Relaxed crystal structures

YMgAu2Sn2 (P-4m2), relaxed in r2SCAN:
{"group": "P-4m2", "cell": {"a": 4.646, "c": 6.637}, "sites": [["Y", "1a", 0, 0, 0], ["Mg", "1c", 0.5, 0.5, 0.5], ["Sn", "1b", 0.5, 0.5, 0], ["Sn", "1d", 0, 0, 0.5], ["Au", "2g", 0, 0.5, 0.2643]]}

Li3MnAu4Sn4 (P-43m), relaxed in r2SCAN:
{"group": "P-43m", "cell": {"a": 6.332}, "sites": [["Mn", "1a", 0, 0, 0], ["Li", "3c", 0, 0.5, 0.5], ["Sn", "1b", 0.5, 0.5, 0.5], ["Sn", "3d", 0.5, 0, 0], ["Au", "4e", 0.2505, 0.2505, 0.2505]]}

Li3MnAg4Sn4 (P-43m), relaxed in r2SCAN:
{"group": "P-43m", "cell": {"a": 6.373}, "sites": [["Mn", "1a", 0, 0, 0], ["Li", "3c", 0, 0.5, 0.5], ["Sn", "1b", 0.5, 0.5, 0.5], ["Sn", "3d", 0.5, 0, 0], ["Ag", "4e", 0.2512, 0.2512, 0.2512]]}

YAu4In5Sn2 (P-42m), relaxed in PBEsol:
{"group": "P-42m", "cell": {"a": 6.558, "c": 6.697}, "sites": [["Y", "1a", 0, 0, 0], ["In", "1b", 0.5, 0.5, 0.5], ["In", "1c", 0, 0, 0.5], ["In", "1d", 0.5, 0.5, 0], ["Sn", "2e", 0.5, 0, 0], ["In", "2f", 0.5, 0, 0.5], ["Au", "4n", 0.2516, 0.2516, 0.252]]}

NiAu17In9Sn9 (P31m), relaxed in r2SCAN:
{"group": "P31m", "cell": {"a": 7.402, "c": 16.817}, "sites": [["Ni", "1a", 0, 0, 0.0018], ["Au", "1a", 0, 0, 0.1636], ["Au", "1a", 0, 0, 0.3307], ["Au", "1a", 0, 0, 0.5002], ["Au", "1a", 0, 0, 0.6683], ["Au", "1a", 0, 0, 0.8389], ["Au", "2b", "1/3", "2/3", -0.0005], ["Au", "2b", "1/3", "2/3", 0.1633], ["Au", "2b", "1/3", "2/3", 0.3306], ["Au", "2b", "1/3", "2/3", 0.5001], ["Au", "2b", "1/3", "2/3", 0.6678], ["Au", "2b", "1/3", "2/3", 0.8364], ["Sn", "3c", 0.3161, 0, 0.0751], ["In", "3c", 0.6661, 0, 0.2468], ["Sn", "3c", 0.3332, 0, 0.416], ["In", "3c", 0.6671, 0, 0.5839], ["Sn", "3c", 0.3327, 0, 0.7524], ["In", "3c", 0.6816, 0, 0.9236]]}
